Relaxed structures: P-3m1 MgI2(01-11) on Fd-3m Si(100)

4 cells of MgI2(01-11) on 9 of Si(100), with [2-1-10] along [01-3]; the film is strained by +4.9% and −1.8% in the plane and −0.7% along its normal. The learned potential PET-MAD placed the film on the substrate, for up to three pairs of terminations. DFT then relaxed up to 6 Å on each side of the interface, with the rest of the substrate held and the rest of the film rigid, and the same atoms of each slab alone.

The interface (18 H, 48 I, 24 Mg and 153 Si atoms), relaxed in r2SCAN+rVV10:
243
Lattice="3.8403 7.6806 0 -15.3612 3.8403 0 0 0 56" pbc="T T F"
H -5.758 1.659 6.883
H -1.917 1.659 6.883
H -13.438 5.5 6.883
H -9.598 5.5 6.883
H -5.758 5.5 6.883
H -1.917 5.5 6.883
H 1.923 5.5 6.883
H -9.598 9.34 6.883
H -5.758 9.34 6.883
H -13.447 3.691 8.032
H -9.606 3.691 8.032
H -5.766 3.69 8.032
H -1.926 3.691 8.032
H -13.447 7.531 8.032
H -9.606 7.531 8.032
H -5.766 7.531 8.032
H -1.926 7.531 8.032
H 1.915 7.531 8.032
Si -5.761 2.223 8.256
Si -1.92 2.223 8.256
Si -13.441 6.063 8.256
Si -9.601 6.063 8.256
Si -5.761 6.063 8.256
Si -1.92 6.063 8.256
Si 1.92 6.063 8.256
Si -9.601 9.904 8.256
Si -5.761 9.904 8.256
Si -3.842 1.895 9.547
Si -0.001 1.895 9.547
Si -11.522 5.736 9.547
Si -7.682 5.736 9.547
Si -3.842 5.736 9.547
Si -0.001 5.736 9.547
Si -11.522 9.576 9.547
Si -7.682 9.576 9.547
Si -3.842 9.576 9.547
Si -11.521 3.818 10.904
Si -7.68 3.818 10.904
Si -3.84 3.818 10.904
Si 0 3.818 10.904
Si -11.521 7.658 10.904
Si -7.68 7.658 10.904
Si -3.84 7.658 10.904
Si 0 7.658 10.904
Si -11.521 11.498 10.904
Si -13.441 3.842 12.26
Si -9.601 3.842 12.26
Si -5.761 3.842 12.26
Si -1.921 3.842 12.26
Si 1.92 3.842 12.26
Si -9.601 7.683 12.26
Si -5.761 7.683 12.26
Si -1.921 7.683 12.26
Si 1.92 7.683 12.26
Si -5.76 1.92 13.614
Si -1.92 1.92 13.614
Si -13.441 5.76 13.614
Si -9.601 5.76 13.614
Si -5.76 5.76 13.614
Si -1.92 5.76 13.614
Si 1.92 5.76 13.614
Si -9.601 9.601 13.614
Si -5.76 9.601 13.614
Si -7.681 1.92 14.972
Si -3.84 1.92 14.972
Si 0 1.92 14.972
Si -11.521 5.76 14.972
Si -7.681 5.76 14.972
Si -3.84 5.76 14.972
Si 0 5.76 14.972
Si -11.521 9.601 14.972
Si -7.681 9.601 14.972
Si 0 0 16.33
Si -11.521 3.84 16.33
Si -7.681 3.84 16.33
Si -3.84 3.84 16.33
Si 0 3.84 16.33
Si -11.521 7.681 16.33
Si -7.681 7.681 16.33
Si -3.84 7.681 16.33
Si 0 7.681 16.33
Si -13.441 3.84 17.688
Si -9.601 3.84 17.688
Si -5.76 3.84 17.688
Si -1.92 3.84 17.688
Si 1.92 3.84 17.688
Si -9.601 7.681 17.688
Si -5.76 7.681 17.688
Si -1.92 7.681 17.688
Si 1.92 7.681 17.688
Si -5.76 1.92 19.046
Si -1.92 1.92 19.046
Si -13.441 5.76 19.046
Si -9.601 5.76 19.046
Si -5.76 5.76 19.046
Si -1.92 5.76 19.046
Si 1.92 5.76 19.046
Si -9.601 9.601 19.046
Si -5.76 9.601 19.046
Si -7.681 1.92 20.403
Si -3.84 1.92 20.403
Si 0 1.92 20.403
Si -11.521 5.76 20.403
Si -7.681 5.76 20.403
Si -3.84 5.76 20.403
Si 0 5.76 20.403
Si -11.521 9.601 20.403
Si -7.681 9.601 20.403
Si 0 0 21.761
Si -11.521 3.84 21.761
Si -7.681 3.84 21.761
Si -3.84 3.84 21.761
Si 0 3.84 21.761
Si -11.521 7.681 21.761
Si -7.681 7.681 21.761
Si -3.84 7.681 21.761
Si 0 7.681 21.761
Si -13.441 3.84 23.119
Si -9.601 3.84 23.119
Si -5.76 3.84 23.119
Si -1.92 3.84 23.119
Si 1.92 3.84 23.119
Si -9.601 7.681 23.119
Si -5.76 7.681 23.119
Si -1.92 7.681 23.119
Si 1.92 7.681 23.119
Si -5.76 1.92 24.477
Si -1.92 1.92 24.477
Si -13.441 5.76 24.477
Si -9.601 5.76 24.477
Si -5.76 5.76 24.477
Si -1.92 5.76 24.477
Si 1.92 5.76 24.477
Si -9.601 9.601 24.477
Si -5.76 9.601 24.477
Si -3.84 1.842 25.81
Si -7.687 1.963 25.831
Si -0.003 1.981 25.826
Si -11.524 5.715 25.834
Si -3.865 5.676 25.822
Si -7.685 5.809 25.845
Si -11.516 9.689 25.819
Si 0.006 5.76 25.874
Si -7.663 9.557 25.856
Si -11.518 7.719 27.059
Si -3.893 7.657 27.078
Si 0.043 0.109 27.218
Si -3.876 3.71 27.17
Si -11.533 3.772 27.225
Si -7.638 3.911 27.211
Si 0.012 3.857 27.261
Si -7.677 7.675 27.311
Si -0.008 7.663 27.265
Si -1.97 3.708 28.542
Si -2.037 7.696 28.481
Si -9.702 7.816 28.518
Si -5.74 3.75 28.611
Si -13.415 3.91 28.635
Si -9.586 3.898 28.568
Si -13.357 7.618 28.564
Si 1.924 7.849 28.631
Si -5.708 7.499 28.651
Si 2.824 5.818 29.319
Si -4.873 9.549 29.362
Si -2.668 5.704 29.529
Si -10.338 5.88 29.662
Si -6.42 1.827 29.882
Si -5.042 5.591 29.921
Si -12.751 5.796 29.948
Si -10.246 9.685 29.884
Si -1.297 2.001 30.031
I -3.299 2.124 31.92
I -1.567 5.852 31.924
I -9.378 6.496 32.007
I -11.241 3.054 32.278
Mg -2.403 8.675 32.44
Mg -4.565 4.878 32.475
Mg -10.087 9.869 32.538
Mg -12.265 5.786 32.578
I -12.846 8.779 32.871
I 0.437 1.069 33.115
I -7.096 3.654 33.096
I -5.13 7.633 33.059
I -3.834 4.386 35.311
I -1.859 8.194 35.316
I -11.64 5.843 35.45
I -9.711 9.583 35.441
Mg -12.426 8.704 35.826
Mg -6.555 3.283 35.886
Mg -14.33 4.834 35.884
Mg -4.632 7.148 35.863
I 0.222 3.945 36.143
I -7.412 6.084 36.188
I 2.131 7.749 36.181
I -5.491 9.924 36.212
I -6.261 2.906 38.731
I -13.941 4.826 38.731
I -4.34 6.747 38.731
I -12.021 8.667 38.731
Mg 0.615 3.877 39.022
Mg -7.066 5.798 39.022
Mg 2.535 7.718 39.022
Mg -5.146 9.638 39.022
I -2.113 2.93 39.313
I -9.794 4.85 39.313
I -0.193 6.771 39.313
I -7.874 8.691 39.313
I 0.933 3.733 41.898
I -6.748 5.653 41.898
I 2.853 7.574 41.898
I -4.827 9.494 41.898
Mg -1.792 2.784 42.189
Mg -9.473 4.705 42.189
Mg 0.128 6.625 42.189
Mg -7.553 8.545 42.189
I -4.52 1.837 42.48
I -12.201 3.757 42.48
I -2.6 5.677 42.48
I -10.281 7.597 42.48
I -1.484 2.651 45.069
I -9.164 4.571 45.069
I 0.436 6.491 45.069
I -7.244 8.412 45.069
Mg -4.208 1.654 45.357
Mg -11.889 3.574 45.357
Mg -2.288 5.494 45.357
Mg -9.969 7.414 45.357
I -5.065 4.527 45.523
I -12.745 6.448 45.523
I -3.145 8.368 45.523
I -10.825 10.288 45.523
I -3.965 1.522 48.229
I -11.646 3.442 48.229
I -2.045 5.362 48.229
I -9.726 7.282 48.229
Mg -4.888 4.492 48.329
Mg -12.569 6.412 48.329
Mg -2.968 8.333 48.329
Mg -10.649 10.253 48.329
I 0.365 1.404 49.133
I -7.316 3.324 49.133
I 2.285 5.244 49.133
I -5.395 7.164 49.133

The strained slab of P-3m1 MgI2(01-11) alone (48 I and 24 Mg atoms), relaxed in r2SCAN+rVV10:
72
Lattice="3.8403 7.6806 0 -15.3612 3.8403 0 0 0 30.24" pbc="T T F"
I -3.496 1.42 6.595
I -11.176 3.334 6.593
I -1.575 5.259 6.596
I -9.256 7.175 6.594
Mg -4.01 4.097 7.401
Mg -11.689 6.012 7.4
Mg -2.089 7.937 7.402
Mg -9.769 9.853 7.4
I -6.838 3.228 7.479
I -14.516 5.147 7.478
I -4.917 7.069 7.479
I -12.596 8.987 7.478
I -3.801 4.057 10.194
I -11.48 5.976 10.193
I -1.881 7.897 10.195
I -9.561 9.816 10.193
Mg -6.578 3.096 10.362
Mg -14.258 5.016 10.361
Mg -4.658 6.936 10.362
Mg -12.338 8.855 10.361
I 0.294 4.019 10.646
I -7.386 5.939 10.646
I 2.216 7.859 10.646
I -5.466 9.779 10.646
I -6.27 2.907 13.25
I -13.95 4.827 13.25
I -4.35 6.747 13.25
I -12.03 8.668 13.25
Mg 0.605 3.878 13.54
Mg -7.075 5.798 13.54
Mg 2.526 7.719 13.54
Mg -5.155 9.639 13.54
I -2.123 2.931 13.831
I -9.803 4.851 13.831
I -0.202 6.771 13.831
I -7.883 8.691 13.831
I 0.924 3.734 16.417
I -6.757 5.654 16.417
I 2.844 7.574 16.417
I -4.837 9.495 16.417
Mg -1.802 2.785 16.707
Mg -9.482 4.705 16.707
Mg 0.118 6.625 16.707
Mg -7.562 8.546 16.707
I -4.53 1.838 16.998
I -12.21 3.758 16.998
I -2.61 5.678 16.998
I -10.29 7.598 16.998
I -1.493 2.652 19.588
I -9.174 4.572 19.588
I 0.427 6.492 19.588
I -7.254 8.412 19.588
Mg -4.218 1.655 19.876
Mg -11.898 3.575 19.876
Mg -2.298 5.495 19.876
Mg -9.978 7.415 19.876
I -5.074 4.528 20.041
I -12.755 6.448 20.041
I -3.154 8.369 20.041
I -10.835 10.289 20.041
I -3.975 1.522 22.747
I -11.655 3.442 22.747
I -2.055 5.363 22.747
I -9.735 7.283 22.747
Mg -4.898 4.493 22.848
Mg -12.578 6.413 22.848
Mg -2.977 8.333 22.848
Mg -10.658 10.254 22.848
I 0.356 1.405 23.652
I -7.325 3.325 23.652
I 2.276 5.245 23.652
I -5.405 7.165 23.652
